Relaxed surfaces of InAsO3 (Pnma)

Miller indices refer to the conventional cell with roughly a = 6.0 Å, b = 7.8 Å, c = 5.1 Å. A slab's termination, or an adsorbate's site, needn't be the most stable one. Unless it was free, the lattice is the bulk crystal's, which may come from another functional.

A (001) slab (8 As, 8 In and 24 O atoms), relaxed in r2SCAN+rVV10:
40
Lattice="6.0606 0 0 0 7.8229 0 0 0 23.8675" pbc="T T F"
O 5.662 1.956 7.293
O 1.737 4.517 7.259
O 1.737 7.218 7.259
As 3.885 1.956 7.619
As 2.778 5.867 7.648
In 0.094 3.915 8.24
In 0.094 7.819 8.24
O 4.113 0.547 8.714
O 4.113 3.365 8.714
O 5.612 5.867 9.051
O 2.688 5.867 9.54
O 1.161 0.641 9.981
O 1.161 3.271 9.981
In 3.083 3.953 10.542
In 3.083 7.781 10.542
As 0.09 1.956 10.629
As 6.027 5.867 10.797
O 5.013 4.488 11.361
O 5.013 7.247 11.361
O 3.45 1.956 11.501
O 0.42 1.956 12.367
O 1.983 4.488 12.506
O 1.983 7.247 12.506
As 2.997 5.867 13.07
As 3.12 1.956 13.238
In 0.053 3.953 13.325
In 0.053 7.781 13.325
O 4.192 0.641 13.887
O 4.192 3.271 13.887
O 5.719 5.867 14.327
O 2.582 5.867 14.816
O 1.083 0.547 15.153
O 1.083 3.365 15.153
In 3.124 3.915 15.627
In 3.124 7.819 15.627
As 0.855 1.956 16.249
As 5.808 5.867 16.22
O 2.632 1.956 16.575
O 4.767 4.517 16.608
O 4.767 7.218 16.608

A (010) slab (8 As, 8 In and 24 O atoms), relaxed in r2SCAN+rVV10:
40
Lattice="5.126 0 0 0 6.0606 0 0 0 29.9859" pbc="T T F"
As 2.829 2.967 7.039
O 1.142 2.913 7.305
O 3.654 1.612 8.028
O 3.367 4.216 8.303
In 5.123 3.067 9.025
In 2.635 0.023 9.06
O 0.693 5.122 9.583
O 1.726 1.869 9.813
O 4.189 2.642 11
As 2.416 2.96 11.045
O 3.497 5.671 11.015
As 0.136 6.028 11.066
O 0.709 4.931 12.39
O 1.902 1.968 12.483
In 5.107 3.004 13.006
In 2.565 6.054 13.017
O 4.447 1.053 13.614
O 3.264 4.12 13.621
As 5.021 0.035 15.01
O 1.655 0.362 14.998
As 2.668 3.065 14.976
O 0.908 3.393 14.988
O 4.425 1.089 16.365
O 3.242 4.084 16.372
In 5.124 3.024 16.969
In 2.582 6.034 16.98
O 0.661 4.998 17.503
O 1.854 1.901 17.596
As 2.427 2.997 18.92
As 0.147 5.99 18.941
O 4.192 2.641 18.971
O 3.5 5.673 18.986
O 0.837 4.899 20.173
O 1.87 2.092 20.403
In 5.054 3.053 20.926
In 2.566 0.036 20.96
O 4.322 1.185 21.683
O 4.035 4.642 21.958
O 1.421 5.943 22.681
As 4.86 5.997 22.946

A (001) slab (12 As, 12 In and 36 O atoms), relaxed in r2SCAN+rVV10 with the first 26 atoms held:
60
Lattice="6.0606 0 0 0 7.8229 0 0 0 28.9935" pbc="T T F"
O 4.977 4.506 11.338
O 4.977 7.228 11.338
O 3.406 1.956 11.572
O 0.376 1.956 12.296
O 1.946 4.506 12.529
O 1.946 7.228 12.529
As 2.978 5.867 13.105
In 0 0 13.215
In 0 3.911 13.215
As 3.083 1.956 13.326
O 4.114 0.595 13.901
O 4.114 3.317 13.901
O 5.685 5.867 14.135
O 2.654 5.867 14.859
O 1.084 0.595 15.092
O 1.084 3.317 15.092
As 0.052 1.956 15.668
In 3.03 0 15.778
In 3.03 3.911 15.778
As 6.008 5.867 15.889
O 4.977 4.506 16.464
O 4.977 7.228 16.464
O 3.406 1.956 16.697
O 0.376 1.956 17.422
O 1.946 4.506 17.655
O 1.946 7.228 17.655
O 5.583 1.956 7.283
O 1.692 4.519 7.257
O 1.692 7.216 7.257
As 3.808 1.956 7.646
As 2.731 5.867 7.669
In 0.033 3.918 8.208
In 0.033 7.816 8.208
O 4.057 0.545 8.734
O 4.057 3.367 8.734
O 5.565 5.867 9.022
O 2.643 5.867 9.556
O 1.113 0.637 9.955
O 1.113 3.274 9.955
As 0.037 1.956 10.56
In 3.028 3.945 10.584
In 3.028 7.79 10.584
As 6.001 5.867 10.759
As 2.971 5.867 18.234
As 3.067 1.956 18.434
In 6.059 3.945 18.409
In 6.059 7.79 18.409
O 4.144 0.637 19.038
O 4.144 3.274 19.038
O 5.673 5.867 19.437
O 2.535 5.867 19.971
O 1.026 0.545 20.259
O 1.026 3.367 20.259
In 3.063 3.918 20.785
In 3.063 7.816 20.785
As 0.777 1.956 21.347
As 5.761 5.867 21.325
O 2.552 1.956 21.71
O 4.723 4.519 21.737
O 4.723 7.216 21.737
